Relaxed surfaces of Cu3O2 (R-3m)

Miller indices refer to the conventional cell with roughly a = 5.9 Å, c = 6.5 Å. A slab's termination, or an adsorbate's site, needn't be the most stable one. Unless it was free, the lattice is the bulk crystal's, which may come from another functional.

A (11-20) slab with H2O added as an adsorbate (Cu18H2O13, net moment 5.9 μB), relaxed in r2SCAN with the first 18 atoms held:
33
Lattice="3.3929 5.3908 0 -4.5789 5.3908 0 0 0 22.9043" pbc="T T F"
O -1.27 1.632 7.122
O 0.096 4.106 7.116
O -1.863 7.023 7.122
O -0.497 9.497 7.116
Cu 1.406 2.869 7.241
Cu 0.813 8.26 7.241
Cu -2.876 5.564 7.312
Cu 1.11 5.564 7.312
Cu -0.332 1.553 8.675
Cu -0.836 4.189 8.672
Cu -0.925 6.944 8.675
Cu -1.429 9.58 8.672
O 0.636 1.633 10.202
O -1.799 4.112 10.202
O 2.187 4.112 10.202
Cu -2.871 5.568 10.202
Cu 1.115 5.568 10.202
O 0.043 7.024 10.202
Cu -0.762 4.181 11.684
Cu -1.436 9.57 11.736
Cu -0.3 1.581 11.751
Cu -0.875 6.931 11.754
Cu -2.799 5.533 13.043
Cu 1.182 5.599 13.083
O 0.214 4.115 13.206
Cu 0.822 8.289 13.177
O -1.225 1.687 13.335
Cu 1.553 2.864 13.312
O -1.734 6.95 13.345
O -0.5 9.52 13.291
H -0.17 1.953 14.711
O 0.659 2.22 15.174
H -3.521 6.796 15.498

A (11-20) slab with NH3 added as an adsorbate (Cu18H3NO12, net moment 5.9 μB), relaxed in r2SCAN with the first 18 atoms held:
34
Lattice="3.3929 5.3908 0 -4.5789 5.3908 0 0 0 22.9043" pbc="T T F"
O -1.27 1.632 7.122
O 0.096 4.106 7.116
O -1.863 7.023 7.122
O -0.497 9.497 7.116
Cu 1.406 2.869 7.241
Cu 0.813 8.26 7.241
Cu -2.876 5.564 7.312
Cu 1.11 5.564 7.312
Cu -0.332 1.553 8.675
Cu -0.836 4.189 8.672
Cu -0.925 6.944 8.675
Cu -1.429 9.58 8.672
O 0.636 1.633 10.202
O -1.799 4.112 10.202
O 2.187 4.112 10.202
Cu -2.871 5.568 10.202
Cu 1.115 5.568 10.202
O 0.043 7.024 10.202
Cu -0.306 1.589 11.745
Cu -0.768 4.185 11.691
Cu -0.901 6.927 11.741
Cu -1.447 9.561 11.742
Cu -2.845 5.514 13.045
Cu 1.179 5.625 13.058
O 0.203 4.148 13.222
Cu 0.806 8.286 13.169
O -1.225 1.705 13.325
O -1.769 6.923 13.328
O -0.538 9.496 13.314
Cu 1.533 2.866 13.355
H -0.101 1.999 14.924
N 0.789 2.385 15.245
H 0.609 3.202 15.812
H -3.273 7.089 15.777
